Relaxed structures from a DFT study of an adlayer of CH3O on Si-terminated C49-TiSi2(021) (axes a < c < b)

They can include metastable forms and reference structures, such as a clean host or a free molecule. Learned potentials proposed many of the starting structures, and made any amorphous part.

A slab (C15H45O15Si60Ti30), relaxed in rev-vdW-DF2 with the first 50 atoms held:
165
Lattice="11.7086 0 0 -1.6479 11.592 0 0 0 27.5" pbc="T T F"
Si 1.822 2.099 6
Si 10.859 4.418 6
Si 8.188 6.736 6
Si 5.517 9.055 6
Si 2.845 11.373 6
Si 8.806 2.053 6.371
Si 6.135 4.371 6.371
Si 3.464 6.689 6.371
Si 0.793 9.008 6.371
Si 9.83 11.326 6.371
Ti 7.108 0.096 7.026
Ti 4.437 2.414 7.026
Ti 1.766 4.732 7.026
Ti -0.906 7.051 7.026
Ti 8.132 9.369 7.026
Ti 11.299 2.226 7.299
Ti 8.627 4.544 7.299
Ti 5.956 6.863 7.299
Ti 3.285 9.181 7.299
Ti 0.614 11.499 7.299
Si 9.6 0.269 7.954
Si 6.929 2.587 7.954
Si 4.258 4.906 7.954
Si 1.586 7.224 7.954
Si -1.085 9.543 7.954
Si 4.876 0.222 8.325
Si 2.205 2.541 8.325
Si -0.466 4.859 8.325
Si 8.571 7.177 8.325
Si 5.9 9.496 8.325
Si 0.732 0.844 9.162
Si 9.77 3.162 9.162
Si 7.098 5.481 9.162
Si 4.427 7.799 9.162
Si 1.756 10.117 9.162
Si 7.717 0.797 9.533
Si 5.045 3.115 9.533
Si 2.374 5.434 9.533
Si -0.297 7.752 9.533
Si 8.74 10.07 9.533
Ti 3.347 1.158 10.188
Ti 0.676 3.477 10.188
Ti 9.713 5.795 10.188
Ti 7.042 8.114 10.188
Ti 4.371 10.432 10.188
Ti 10.209 0.97 10.46
Ti 7.538 3.289 10.46
Ti 4.866 5.607 10.46
Ti 2.195 7.926 10.46
Ti -0.476 10.244 10.46
Si 5.857 1.352 11.121
Si 3.186 3.67 11.121
Si 0.514 5.989 11.121
Si 9.552 8.307 11.121
Si 6.88 10.625 11.121
Si 1.072 1.239 11.451
Si 10.109 3.557 11.451
Si 7.438 5.875 11.451
Si 4.767 8.194 11.451
Si 2.096 10.512 11.451
Si 8.668 1.894 12.401
Si 5.997 4.212 12.401
Si 3.325 6.531 12.401
Si 0.654 8.849 12.4
Si 9.691 11.168 12.401
Si 3.926 1.822 12.727
Si 1.254 4.141 12.726
Si 10.291 6.459 12.728
Si 7.621 8.777 12.727
Si 4.948 11.097 12.728
Ti 11.214 2.14 13.231
Ti 8.543 4.459 13.232
Ti 5.872 6.776 13.231
Ti 3.2 9.096 13.232
Ti 0.529 11.414 13.231
Ti 6.444 2.019 13.694
Ti 3.772 4.337 13.695
Ti 1.1 6.657 13.694
Ti 10.139 8.975 13.694
Ti 7.466 11.293 13.696
Si 1.939 2.234 14.083
Si 10.977 4.551 14.085
Si 8.304 6.87 14.087
Si 5.635 9.188 14.084
Si 2.962 11.507 14.088
Si 0.278 0.356 14.952
Si 9.315 2.674 14.951
Si 6.642 4.991 14.951
Si 3.973 7.311 14.951
Si 1.298 9.629 14.95
O 8.166 1.266 15.134
O 5.497 3.582 15.132
O 2.826 5.904 15.135
O 0.149 8.221 15.13
O 9.193 10.54 15.135
O 2.649 2.988 15.449
O 5.319 0.66 15.458
O -0.019 5.299 15.453
O 9.008 7.619 15.458
O 6.347 9.938 15.451
H -0.8 7.004 16.449
H 7.22 0.05 16.456
C 7.91 0.873 16.484
H 4.55 2.365 16.453
C 5.239 3.188 16.482
H 1.88 4.691 16.461
C 2.57 5.514 16.486
C -0.109 7.826 16.48
H 8.249 9.325 16.461
C 8.938 10.149 16.486
O 0.235 0.806 16.605
O 9.269 3.121 16.606
O 6.597 5.438 16.606
O 3.931 7.761 16.605
O 1.251 10.074 16.605
C 5.04 0.23 16.791
C 2.373 2.559 16.783
C -0.3 4.874 16.786
C 8.733 7.19 16.791
C 6.07 9.512 16.785
H 2.618 1.496 16.883
H -0.057 3.812 16.89
H 8.977 6.127 16.892
H 6.313 8.45 16.887
H 3.633 10.759 16.889
H 3.978 0.356 17.014
H 8.845 0.564 16.963
H 7.49 1.71 17.048
H 1.311 2.681 17.005
H 6.174 2.88 16.962
H 4.817 4.026 17.045
H 10.346 4.997 17.004
H 3.506 5.207 16.966
H 2.15 6.353 17.048
H 7.671 7.313 17.015
H 0.825 7.515 16.958
H -0.529 8.663 17.044
H 5.007 9.636 17.006
H 9.874 9.843 16.966
H 8.517 10.987 17.049
H 5.635 0.808 17.509
H 2.965 3.139 17.501
H 0.289 5.456 17.505
H 9.327 7.77 17.508
H 6.661 10.093 17.502
H 10.528 1.896 17.732
H 7.853 4.209 17.731
H 5.197 6.544 17.732
H 2.511 8.845 17.726
H -0.149 11.179 17.733
C 0.714 0.342 17.854
C 9.746 2.655 17.854
C 7.072 4.968 17.854
C 4.409 7.296 17.854
C 1.728 9.602 17.852
H 1.12 1.192 18.431
H 10.157 3.502 18.433
H 7.481 5.814 18.434
H 4.811 8.147 18.433
H 2.138 10.447 18.434
H 8.921 2.233 18.456
H 6.245 4.546 18.454
H 3.586 6.867 18.454
H 0.903 9.177 18.452
H 9.95 11.51 18.456

A slab (C16H48O16Si60Ti30), relaxed in rev-vdW-DF2 with the first 50 atoms held:
170
Lattice="11.7086 0 0 -1.6479 11.592 0 0 0 27.5" pbc="T T F"
Si 1.822 2.099 6
Si 10.859 4.418 6
Si 8.188 6.736 6
Si 5.517 9.055 6
Si 2.845 11.373 6
Si 8.806 2.053 6.371
Si 6.135 4.371 6.371
Si 3.464 6.689 6.371
Si 0.793 9.008 6.371
Si 9.83 11.326 6.371
Ti 7.108 0.096 7.026
Ti 4.437 2.414 7.026
Ti 1.766 4.732 7.026
Ti -0.906 7.051 7.026
Ti 8.132 9.369 7.026
Ti 11.299 2.226 7.299
Ti 8.627 4.544 7.299
Ti 5.956 6.863 7.299
Ti 3.285 9.181 7.299
Ti 0.614 11.499 7.299
Si 9.6 0.269 7.954
Si 6.929 2.587 7.954
Si 4.258 4.906 7.954
Si 1.586 7.224 7.954
Si -1.085 9.543 7.954
Si 4.876 0.222 8.325
Si 2.205 2.541 8.325
Si -0.466 4.859 8.325
Si 8.571 7.177 8.325
Si 5.9 9.496 8.325
Si 0.732 0.844 9.162
Si 9.77 3.162 9.162
Si 7.098 5.481 9.162
Si 4.427 7.799 9.162
Si 1.756 10.117 9.162
Si 7.717 0.797 9.533
Si 5.045 3.115 9.533
Si 2.374 5.434 9.533
Si -0.297 7.752 9.533
Si 8.74 10.07 9.533
Ti 3.347 1.158 10.188
Ti 0.676 3.477 10.188
Ti 9.713 5.795 10.188
Ti 7.042 8.114 10.188
Ti 4.371 10.432 10.188
Ti 10.209 0.97 10.46
Ti 7.538 3.289 10.46
Ti 4.866 5.607 10.46
Ti 2.195 7.926 10.46
Ti -0.476 10.244 10.46
Si 5.848 1.347 11.138
Si 3.158 3.666 11.129
Si 0.502 5.958 11.144
Si 9.557 8.313 11.111
Si 6.873 10.637 11.116
Si 7.466 5.884 11.444
Si 4.806 8.211 11.426
Si 2.118 10.492 11.448
Si 1.079 1.289 11.469
Si 10.109 3.584 11.481
Si 3.368 6.54 12.323
Si 6.026 4.244 12.379
Si 9.757 11.227 12.39
Si 8.645 1.959 12.488
Si 0.7 8.864 12.463
Si 3.877 1.823 12.744
Si 7.603 8.814 12.712
Si 1.219 4.107 12.84
Si 10.343 6.508 12.765
Si 4.985 11.13 12.808
Ti 5.885 6.8 13.192
Ti 3.329 9.096 13.237
Ti 0.543 11.389 13.223
Ti 11.162 2.218 13.297
Ti 8.579 4.537 13.309
Ti 7.59 11.263 13.54
Ti 3.78 4.351 13.618
Ti 1.213 6.624 13.59
Ti 10.072 9.019 13.591
Ti 6.304 2.111 13.7
Si 8.341 6.976 14.054
Si 2.913 11.482 14.14
Si 1.914 2.142 14.201
Si 5.702 9.162 14.229
Si 11.018 4.824 14.404
Si 3.999 7.127 14.917
Si 6.611 5.192 14.981
O 2.794 5.747 15.02
O 5.436 3.793 15.129
Si 2.036 9.123 15.197
O 10.2 2.07 15.329
O 9.076 7.89 15.339
Si -0.648 11.146 15.271
O 7.566 1.877 15.411
Si 8.779 3.149 15.36
O 0.897 7.86 15.414
O 9.311 10.816 15.354
H 5.568 11.455 15.431
H 8.971 0.366 15.476
O 5.1 0.798 15.486
O 2.529 2.791 15.661
C 7.939 0.579 15.807
O 6.285 9.393 15.809
H 1.358 4.702 15.997
O 10.76 5.005 16.133
H 0.145 2.951 16.157
C 2.169 5.376 16.256
H -0.72 7.066 16.316
H -0.006 1.21 16.411
C 11.147 2.147 16.378
H 4.587 2.53 16.463
C 5.191 3.42 16.488
C -0.007 7.857 16.512
H 7.899 9.926 16.517
O 6.555 5.717 16.596
O 3.905 7.449 16.598
H -0.505 8.832 16.585
C 8.811 7.493 16.689
O 2.134 9.78 16.71
C 8.794 10.515 16.668
C 5.296 0.425 16.847
H 1.782 6.267 16.75
H 9.022 6.422 16.788
H 8.005 0.49 16.9
H 2.877 4.866 16.913
H 7.761 7.69 16.912
H 4.077 11.019 16.925
O -0.268 11.137 16.912
C 2.443 2.33 16.997
H 6.145 3.226 16.985
O 8.714 3.459 17.032
H 4.669 4.228 17.012
H 2.754 1.283 17.06
C 5.807 9.335 17.136
H 4.716 9.346 17.183
H 8.566 11.448 17.206
H 5.972 1.15 17.313
H 9.517 9.945 17.25
H 4.342 0.431 17.389
H 10.681 2.328 17.353
H 1.429 2.418 17.409
H 9.443 8.048 17.391
C -0.568 4.933 17.489
H 0.526 7.671 17.456
H 3.087 2.942 17.643
H 6.159 8.41 17.615
H 0.366 4.373 17.66
H 4.65 5.875 17.748
H 6.217 10.186 17.712
C 4.099 6.813 17.84
C 6.983 5.516 17.922
H -0.433 5.936 17.921
H 8.042 5.246 17.982
H 7.373 2.283 18.136
C 8.411 2.659 18.148
H 10.339 4.433 18.05
C 2.115 9.449 18.072
H 9.077 1.781 18.249
H 3.135 6.599 18.333
H 2.393 8.406 18.253
C -0.583 11.421 18.253
H 0.268 0.583 18.36
H 6.401 4.723 18.426
H 6.821 6.451 18.488
H 4.667 7.478 18.513
H 1.121 9.627 18.507
H 2.841 10.091 18.607
H 1.965 0.21 18.764
H -0.911 10.508 18.781
H 8.529 3.27 19.061

A slab (C16H48O16Si60Ti30), relaxed in rev-vdW-DF2 with the first 50 atoms held:
170
Lattice="11.7086 0 0 -1.6479 11.592 0 0 0 27.5" pbc="T T F"
Si 1.822 2.099 6
Si 10.859 4.418 6
Si 8.188 6.736 6
Si 5.517 9.055 6
Si 2.845 11.373 6
Si 8.806 2.053 6.371
Si 6.135 4.371 6.371
Si 3.464 6.689 6.371
Si 0.793 9.008 6.371
Si 9.83 11.326 6.371
Ti 7.108 0.096 7.026
Ti 4.437 2.414 7.026
Ti 1.766 4.732 7.026
Ti -0.906 7.051 7.026
Ti 8.132 9.369 7.026
Ti 11.299 2.226 7.299
Ti 8.627 4.544 7.299
Ti 5.956 6.863 7.299
Ti 3.285 9.181 7.299
Ti 0.614 11.499 7.299
Si 9.6 0.269 7.954
Si 6.929 2.587 7.954
Si 4.258 4.906 7.954
Si 1.586 7.224 7.954
Si -1.085 9.543 7.954
Si 4.876 0.222 8.325
Si 2.205 2.541 8.325
Si -0.466 4.859 8.325
Si 8.571 7.177 8.325
Si 5.9 9.496 8.325
Si 0.732 0.844 9.162
Si 9.77 3.162 9.162
Si 7.098 5.481 9.162
Si 4.427 7.799 9.162
Si 1.756 10.117 9.162
Si 7.717 0.797 9.533
Si 5.045 3.115 9.533
Si 2.374 5.434 9.533
Si -0.297 7.752 9.533
Si 8.74 10.07 9.533
Ti 3.347 1.158 10.188
Ti 0.676 3.477 10.188
Ti 9.713 5.795 10.188
Ti 7.042 8.114 10.188
Ti 4.371 10.432 10.188
Ti 10.209 0.97 10.46
Ti 7.538 3.289 10.46
Ti 4.866 5.607 10.46
Ti 2.195 7.926 10.46
Ti -0.476 10.244 10.46
Si 5.869 1.355 11.116
Si 3.18 3.687 11.119
Si 0.503 5.99 11.126
Si 9.538 8.297 11.122
Si 6.882 10.608 11.119
Si 1.1 1.27 11.431
Si 10.092 3.565 11.448
Si 2.122 10.515 11.429
Si 7.413 5.863 11.483
Si 4.775 8.212 11.455
Si 9.758 11.156 12.298
Si 3.324 6.564 12.395
Si 0.689 8.858 12.387
Si 8.712 1.936 12.507
Si 6.017 4.259 12.543
Si 3.918 1.879 12.707
Si 1.231 4.151 12.747
Si 10.286 6.46 12.74
Si 7.62 8.755 12.784
Si 5.019 11.088 12.764
Ti 0.555 11.423 13.15
Ti 11.239 2.136 13.2
Ti 3.225 9.121 13.23
Ti 8.58 4.471 13.296
Ti 5.838 6.855 13.335
Ti 7.643 11.249 13.548
Ti 10.163 8.985 13.631
Ti 6.432 1.989 13.679
Ti 3.706 4.406 13.698
Ti 1.059 6.683 13.696
Si 2.965 11.564 14.004
Si 1.907 2.199 14.069
Si 10.959 4.556 14.143
Si 8.312 6.846 14.165
Si 5.639 9.231 14.283
Si 0.265 0.192 14.835
Si 1.348 9.786 14.923
O 9.15 10.367 15.001
O 2.688 5.96 15.118
Si 3.68 7.482 15.055
O 0.199 8.399 15.153
H 7.76 0.003 15.314
O 5.289 0.916 15.286
H 9.398 0.909 15.319
O 7.67 2.038 15.495
O 2.579 2.859 15.48
O 5.06 4.251 15.488
O -0.123 5.445 15.486
Si 5.867 5.772 15.465
O 9.07 7.46 15.568
C 8.356 0.823 15.724
Si 8.594 3.504 15.751
O 5.793 9.801 15.874
H 7.847 9.305 16.124
H 1.792 4.568 16.294
C 8.65 10.009 16.293
H 4.388 2.587 16.429
O 10.012 2.779 16.374
C 2.411 5.439 16.424
O 0.227 0.526 16.497
H -0.774 7.279 16.524
C -0.063 8.086 16.52
O 1.347 10.415 16.51
C 5.471 0.425 16.614
C 5.062 3.401 16.638
H 3.917 10.93 16.579
O 3.464 7.954 16.689
H 8.467 0.619 16.802
C 2.249 2.402 16.791
H 6.062 3.01 16.773
H 8.28 10.901 16.804
H 2.602 1.368 16.92
H 1.165 2.417 16.921
C -0.383 5.122 16.855
H 3.351 5.166 16.91
C 8.64 7.137 16.884
H 9.435 9.55 16.897
H 10.247 5.097 17.048
H 8.463 6.059 16.973
H 1.893 6.186 17.019
H 0.874 7.797 17.015
H -0.481 8.957 17.037
H 6.371 0.866 17.053
H 0.051 4.154 17.107
O 5.853 6.164 17.082
H 7.718 7.668 17.14
H 4.607 0.706 17.227
O 7.899 4.013 17.249
C 5.8 9.402 17.217
H 5.82 8.313 17.312
H 2.72 3.053 17.54
H 4.748 3.954 17.536
H 0.065 5.873 17.513
H 9.413 7.432 17.612
C 10.287 2.499 17.728
H 4.904 9.786 17.729
H 6.676 9.836 17.734
H -0.629 10.62 17.719
C 0.524 0.003 17.762
H 11.359 2.321 17.848
C 1.774 10.173 17.828
H 2.82 9.855 17.871
C 3.47 7.53 18.039
H 9.77 1.59 18.083
H 7.738 2.157 18.248
H 3.881 6.529 18.183
H 1.198 0.688 18.311
H 1.163 9.406 18.336
C 7.591 3.237 18.405
H 10.012 3.336 18.388
C 6.248 6.061 18.428
H 2.443 7.539 18.445
H 1.668 11.107 18.408
H 9.663 11.494 18.365
H 7.281 5.709 18.521
H 6.541 3.385 18.695
H 4.062 8.229 18.652
H 6.167 7.053 18.905
H 5.591 5.368 18.98
H 8.217 3.548 19.258

A slab (C16H48O16Si60Ti30), relaxed in rev-vdW-DF2 with the first 50 atoms held:
170
Lattice="11.7086 0 0 -1.6479 11.592 0 0 0 27.5" pbc="T T F"
Si 1.822 2.099 6
Si 10.859 4.418 6
Si 8.188 6.736 6
Si 5.517 9.055 6
Si 2.845 11.373 6
Si 8.806 2.053 6.371
Si 6.135 4.371 6.371
Si 3.464 6.689 6.371
Si 0.793 9.008 6.371
Si 9.83 11.326 6.371
Ti 7.108 0.096 7.026
Ti 4.437 2.414 7.026
Ti 1.766 4.732 7.026
Ti -0.906 7.051 7.026
Ti 8.132 9.369 7.026
Ti 11.299 2.226 7.299
Ti 8.627 4.544 7.299
Ti 5.956 6.863 7.299
Ti 3.285 9.181 7.299
Ti 0.614 11.499 7.299
Si 9.6 0.269 7.954
Si 6.929 2.587 7.954
Si 4.258 4.906 7.954
Si 1.586 7.224 7.954
Si -1.085 9.543 7.954
Si 4.876 0.222 8.325
Si 2.205 2.541 8.325
Si -0.466 4.859 8.325
Si 8.571 7.177 8.325
Si 5.9 9.496 8.325
Si 0.732 0.844 9.162
Si 9.77 3.162 9.162
Si 7.098 5.481 9.162
Si 4.427 7.799 9.162
Si 1.756 10.117 9.162
Si 7.717 0.797 9.533
Si 5.045 3.115 9.533
Si 2.374 5.434 9.533
Si -0.297 7.752 9.533
Si 8.74 10.07 9.533
Ti 3.347 1.158 10.188
Ti 0.676 3.477 10.188
Ti 9.713 5.795 10.188
Ti 7.042 8.114 10.188
Ti 4.371 10.432 10.188
Ti 10.209 0.97 10.46
Ti 7.538 3.289 10.46
Ti 4.866 5.607 10.46
Ti 2.195 7.926 10.46
Ti -0.476 10.244 10.46
Si 5.83 1.348 11.123
Si 3.174 3.657 11.136
Si 0.496 5.964 11.122
Si 9.582 8.283 11.135
Si 6.881 10.645 11.112
Si 7.471 5.886 11.447
Si 4.79 8.226 11.432
Si 2.138 10.526 11.448
Si 1.06 1.218 11.471
Si 10.107 3.593 11.472
Si 8.613 1.956 12.38
Si 5.995 4.285 12.374
Si 3.383 6.548 12.369
Si 0.718 8.875 12.354
Si 9.751 11.158 12.505
Si 7.725 8.808 12.719
Si 3.908 1.791 12.789
Si 1.21 4.138 12.771
Si 10.326 6.421 12.819
Si 4.94 11.189 12.796
Ti 11.144 2.146 13.205
Ti 5.914 6.829 13.176
Ti 8.563 4.5 13.336
Ti 3.279 9.135 13.251
Ti 0.598 11.366 13.296
Ti 1.165 6.664 13.53
Ti 6.357 2.144 13.586
Ti 7.472 11.355 13.601
Ti 3.73 4.338 13.689
Ti 10.268 8.915 13.675
Si 5.775 9.28 14.026
Si 1.889 2.202 14.098
Si 8.314 6.918 14.155
Si 2.979 11.483 14.319
Si 11.05 4.532 14.369
Si 4.106 7.318 14.917
O 9.919 1.524 15.007
Si 6.454 5.14 14.983
O 0.242 7.951 14.996
O 5.366 3.688 15.086
O 2.893 5.992 15.141
Si 1.611 9.176 15.091
Si 8.699 2.947 15.221
O 6.667 10.081 15.309
O 7.38 1.826 15.385
O 2.594 3.05 15.426
Si -0.186 10.993 15.53
O 8.766 7.56 15.662
O 10.102 10.028 15.724
H -0.028 0.857 15.79
O 4.679 0.38 15.941
H 10.774 6.554 15.879
O -0.051 4.335 15.988
C 10.754 1.322 16.146
H 5.21 11.588 16.091
C -0.183 7.28 16.179
H 4.74 2.185 16.322
C 7.384 0.876 16.435
C 5.189 3.167 16.417
H 1.836 4.936 16.514
C 2.648 5.655 16.514
O 4.475 7.729 16.48
H 11.011 2.285 16.59
O 6.259 5.585 16.625
H 0.66 6.776 16.642
H 8.412 0.613 16.695
O 1.975 8.909 16.736
C 6.468 9.704 16.672
C 2.341 2.605 16.756
H 8.685 5.796 16.762
H 6.76 8.656 16.795
H 10.254 0.681 16.882
H 1.269 2.42 16.882
H 6.165 3.09 16.902
O 8.928 3.302 16.864
C 8.687 6.885 16.905
H -0.609 7.997 16.878
H 8.685 9.177 16.911
H 5.411 9.794 16.941
H 2.899 1.686 16.953
H 4.56 3.838 17.002
H 3.559 5.233 16.954
C 9.547 9.816 17.024
H 2.395 6.562 17.072
O 0.117 11.335 17.146
H 6.886 1.284 17.321
C -0.363 4.576 17.34
H 7.061 10.348 17.332
H 3.74 10.569 17.326
C 3.101 11.461 17.254
H 7.771 7.184 17.424
H 2.636 3.372 17.484
H 10.361 5.031 17.485
H 9.537 7.16 17.546
H 9.246 10.763 17.482
H 2.1 11.203 17.601
H 10.267 9.345 17.709
H 0.4 5.225 17.809
H 5.152 0.657 17.915
H -0.343 3.627 17.905
C 6.555 5.2 17.948
C 4.521 7.641 17.865
H 7.457 4.586 18.007
C 1.446 8.871 18.04
H 0.419 9.249 18.107
C 8.89 2.795 18.183
H 5.547 7.836 18.223
H 0.426 0.896 18.276
H 9.489 1.879 18.311
H 4.23 6.652 18.253
H 3.862 8.398 18.321
C 1.309 0.244 18.376
H 5.72 4.644 18.408
H 1.46 7.836 18.431
H 7.863 2.575 18.515
H 6.715 6.096 18.569
H 2.068 9.487 18.715
H 2.113 0.835 18.849
H 9.301 3.561 18.864
H -0.599 11.01 19.062

A slab (C16H48O16Si60Ti30), relaxed in rev-vdW-DF2 with the first 50 atoms held:
170
Lattice="11.7086 0 0 -1.6479 11.592 0 0 0 27.5" pbc="T T F"
Si 1.822 2.099 6
Si 10.859 4.418 6
Si 8.188 6.736 6
Si 5.517 9.055 6
Si 2.845 11.373 6
Si 8.806 2.053 6.371
Si 6.135 4.371 6.371
Si 3.464 6.689 6.371
Si 0.793 9.008 6.371
Si 9.83 11.326 6.371
Ti 7.108 0.096 7.026
Ti 4.437 2.414 7.026
Ti 1.766 4.732 7.026
Ti -0.906 7.051 7.026
Ti 8.132 9.369 7.026
Ti 11.299 2.226 7.299
Ti 8.627 4.544 7.299
Ti 5.956 6.863 7.299
Ti 3.285 9.181 7.299
Ti 0.614 11.499 7.299
Si 9.6 0.269 7.954
Si 6.929 2.587 7.954
Si 4.258 4.906 7.954
Si 1.586 7.224 7.954
Si -1.085 9.543 7.954
Si 4.876 0.222 8.325
Si 2.205 2.541 8.325
Si -0.466 4.859 8.325
Si 8.571 7.177 8.325
Si 5.9 9.496 8.325
Si 0.732 0.844 9.162
Si 9.77 3.162 9.162
Si 7.098 5.481 9.162
Si 4.427 7.799 9.162
Si 1.756 10.117 9.162
Si 7.717 0.797 9.533
Si 5.045 3.115 9.533
Si 2.374 5.434 9.533
Si -0.297 7.752 9.533
Si 8.74 10.07 9.533
Ti 3.347 1.158 10.188
Ti 0.676 3.477 10.188
Ti 9.713 5.795 10.188
Ti 7.042 8.114 10.188
Ti 4.371 10.432 10.188
Ti 10.209 0.97 10.46
Ti 7.538 3.289 10.46
Ti 4.866 5.607 10.46
Ti 2.195 7.926 10.46
Ti -0.476 10.244 10.46
Si 5.851 1.352 11.124
Si 3.175 3.671 11.12
Si 0.521 5.977 11.122
Si 9.551 8.325 11.116
Si 6.871 10.615 11.068
Si 7.447 5.883 11.438
Si 4.793 8.216 11.438
Si 2.11 10.498 11.438
Si 1.066 1.246 11.486
Si 10.097 3.554 11.463
Si 6.009 4.236 12.391
Si 3.343 6.546 12.361
Si 0.68 8.851 12.417
Si 8.658 1.969 12.504
Si 9.771 11.206 12.505
Si 3.89 1.839 12.721
Si 10.318 6.51 12.693
Si 7.625 8.8 12.736
Si 4.988 11.094 12.713
Si 1.246 4.128 12.777
Ti 5.877 6.793 13.186
Ti 3.274 9.099 13.224
Ti 11.193 2.208 13.31
Ti 8.54 4.528 13.286
Ti 0.605 11.37 13.293
Ti 7.473 11.264 13.42
Ti 6.346 2.095 13.711
Ti 3.769 4.356 13.659
Ti 1.145 6.651 13.682
Ti 10.174 8.942 13.71
Si 8.333 6.921 14.049
Si 3.016 11.521 14.038
Si 10.945 4.692 14.098
Si 1.929 2.175 14.16
Si 5.711 9.167 14.22
Si 3.993 7.268 14.918
Si 6.492 5.186 14.998
O 2.804 5.885 15.043
H 5.956 11.505 15.05
Si 1.668 9.496 15.056
O 5.43 3.727 15.179
H 9.313 0.594 15.271
O 5.307 0.85 15.336
O 0.425 8.213 15.262
Si 8.773 3.297 15.418
O 9.128 7.647 15.393
Si -0.482 11.2 15.388
O 7.718 1.904 15.466
O 2.669 2.871 15.544
O -0.157 5.421 15.531
O 9.711 10.376 15.489
C 8.247 0.611 15.607
O 10.309 2.441 15.555
O 6.389 9.497 15.759
H 1.809 4.606 16.249
C 2.464 5.452 16.359
H -0.101 1.244 16.541
H 4.63 2.446 16.545
C 5.242 3.33 16.547
H 8.231 9.426 16.494
O 6.391 5.692 16.596
H -0.711 7.23 16.622
O 4.265 7.466 16.565
C 0.057 7.985 16.622
O 2.239 9.579 16.65
H 8.255 0.278 16.652
C 5.532 0.397 16.665
H 8.872 6.087 16.728
C 8.777 7.179 16.698
C 9.048 10.093 16.729
H 4.123 10.927 16.657
C 10.726 1.847 16.767
C 2.437 2.482 16.89
C -0.32 4.945 16.867
H 3.371 5.159 16.89
H 1.964 6.255 16.898
H 7.742 7.453 16.905
H 6.216 3.124 16.999
H 0.255 4.028 17.027
O -0.157 11.356 17.031
H 6.341 0.978 17.118
H 2.924 1.523 17.104
H 1.367 2.368 17.089
O 8.575 3.726 17.069
H 4.751 4.129 17.107
H 10.335 4.751 17.09
H -0.309 8.918 17.069
C 5.99 9.428 17.108
H 9.954 1.206 17.208
H 0.921 7.651 17.211
H 4.907 9.501 17.224
H 8.644 11.016 17.156
H 4.627 0.551 17.266
H 10.988 2.594 17.527
H 9.421 7.622 17.465
H 9.726 9.641 17.46
H 2.828 3.247 17.574
H 0.061 5.69 17.577
H 6.31 8.479 17.563
H 6.469 10.251 17.673
C 3.885 7.33 17.9
H 8.075 1.897 17.984
C 6.64 5.646 17.968
C 2.067 9.934 17.994
H 2.82 7.55 18.069
H 1.746 10.973 18.115
C 8.358 2.936 18.222
H 7.692 5.431 18.197
H 4.088 6.318 18.289
H 0.031 0.38 18.415
H 6.383 6.622 18.415
C -0.589 11.586 18.351
H 6.019 4.884 18.475
H 4.464 8.034 18.524
H 1.33 9.291 18.509
H 3.033 9.819 18.516
H 1.729 0.729 18.834
H 7.542 3.367 18.824
H 9.261 2.911 18.858
H -0.543 10.652 18.936
